Relaxed structures: Fm-3m Pd(111) on P-3m1 SrMg2As2(0001)

7 cells of Pd(111) on 3 of SrMg2As2(0001), with [12-3] along [1-100]; the film is strained by +4.6% and +4.6% in the plane and −4.0% along its normal. The learned potential PET-MAD placed the film on the substrate, for up to three pairs of terminations. DFT then relaxed up to 6 Å on each side of the interface, with the rest of the substrate held and the rest of the film rigid, and the same atoms of each slab alone.

The interface (As18Mg18Pd42Sr9), relaxed in r2SCAN+rVV10:
87
Lattice="0 7.6245 0 -6.603 -3.8122 0 0 0 46.08" pbc="T T F"
Mg -4.406 -2.538 6.771
Mg -2.205 1.274 6.771
Mg -0.004 5.087 6.771
As -2.204 -1.269 7.357
As -4.405 2.544 7.357
As -0.003 2.544 7.357
Sr -6.602 -3.808 9.368
Sr -4.401 0.004 9.368
Sr -2.2 3.816 9.368
As -4.402 -2.542 11.287
As -2.201 1.271 11.287
As 0 5.083 11.287
Mg -2.201 -1.271 12.094
Mg -4.402 2.541 12.094
Mg 0 2.542 12.094
Mg -4.402 -2.542 13.992
Mg -2.201 1.271 13.992
Mg 0 5.083 13.992
As -2.201 -1.271 14.799
As -4.402 2.541 14.799
As 0 2.542 14.799
Sr -4.402 0 16.737
Sr 0 0 16.737
Sr -2.201 3.812 16.737
As -4.402 -2.542 18.676
As -2.201 1.271 18.676
As 0 5.083 18.676
Mg -2.201 -1.271 19.482
Mg -4.402 2.541 19.482
Mg 0 2.542 19.482
Mg -4.402 -2.542 21.381
Mg -2.201 1.271 21.381
Mg 0 5.083 21.381
As -2.199 -1.27 22.189
As -4.4 2.538 22.188
As 0 2.542 22.186
Sr -4.406 -0.024 24.116
Sr -6.568 3.825 24.109
Sr -2.217 3.816 24.108
As -6.586 1.263 25.964
As -2.2 1.267 25.968
As -4.407 -2.542 26.211
Mg -2.122 6.377 26.637
Mg -4.377 2.498 26.709
Mg -0.072 2.55 26.676
Pd -1.733 0.672 28.417
Pd -0.514 5.377 28.433
Pd -2.508 3.325 28.524
Pd -5.574 3.952 28.49
Pd -3.661 -1.722 28.566
Pd -4.48 0.924 28.696
Pd -6.368 -1.065 29.07
Pd -0.423 7.131 30.649
Pd -4.179 2.75 30.69
Pd -2.197 4.895 30.701
Pd -3.197 -0.099 30.758
Pd -1.512 2.107 30.84
Pd -5.01 -2.28 30.894
Pd -6.048 0.714 30.9
Pd -1.938 -1.112 32.888
Pd -4.8 -0.554 32.933
Pd -0.107 1.086 32.916
Pd -2.979 1.595 32.93
Pd -5.736 2.269 32.934
Pd -1.019 3.79 32.923
Pd -3.78 4.32 32.934
Pd -3.541 -1.638 35.056
Pd -6.37 -1.093 35.056
Pd -1.654 0.541 35.056
Pd -4.484 1.085 35.056
Pd -2.597 3.264 35.056
Pd -5.427 3.808 35.056
Pd -0.711 5.442 35.056
Pd -5.112 -2.183 37.184
Pd -3.225 -0.005 37.184
Pd -6.055 0.54 37.184
Pd -1.339 2.174 37.184
Pd -4.169 2.718 37.184
Pd -2.282 4.897 37.184
Pd -0.396 7.075 37.184
Pd -1.966 -1.092 39.336
Pd -4.795 -0.547 39.336
Pd -0.079 1.087 39.336
Pd -2.909 1.631 39.336
Pd -5.739 2.176 39.336
Pd -1.022 3.809 39.336
Pd -3.852 4.354 39.336

The strained slab of Fm-3m Pd(111) alone (Pd42), relaxed in r2SCAN+rVV10:
42
Lattice="0 7.6245 0 -6.603 -3.8122 0 0 0 24" pbc="T T F"
Pd -3.525 -1.641 6.656
Pd -6.357 -1.089 6.656
Pd -1.643 0.544 6.655
Pd -4.468 1.086 6.656
Pd -2.584 3.266 6.655
Pd -5.414 3.81 6.654
Pd -0.693 5.446 6.655
Pd -5.103 -2.181 8.807
Pd -3.216 -0.006 8.808
Pd -6.044 0.54 8.808
Pd -1.328 2.177 8.807
Pd -4.159 2.719 8.808
Pd -2.27 4.898 8.808
Pd -0.385 7.079 8.808
Pd -1.958 -1.094 10.934
Pd -4.787 -0.55 10.935
Pd -0.071 1.085 10.934
Pd -2.901 1.629 10.933
Pd -5.73 2.173 10.934
Pd -1.013 3.808 10.934
Pd -3.844 4.351 10.933
Pd -3.528 -1.64 13.066
Pd -6.358 -1.096 13.066
Pd -1.641 0.538 13.066
Pd -4.471 1.083 13.066
Pd -2.585 3.261 13.066
Pd -5.415 3.806 13.066
Pd -0.698 5.44 13.066
Pd -5.099 -2.186 15.193
Pd -3.213 -0.007 15.193
Pd -6.043 0.537 15.193
Pd -1.326 2.171 15.193
Pd -4.156 2.716 15.193
Pd -2.27 4.894 15.193
Pd -0.383 7.073 15.193
Pd -1.953 -1.094 17.346
Pd -4.783 -0.55 17.346
Pd -0.067 1.084 17.346
Pd -2.896 1.629 17.346
Pd -5.726 2.173 17.346
Pd -1.01 3.807 17.346
Pd -3.84 4.352 17.346
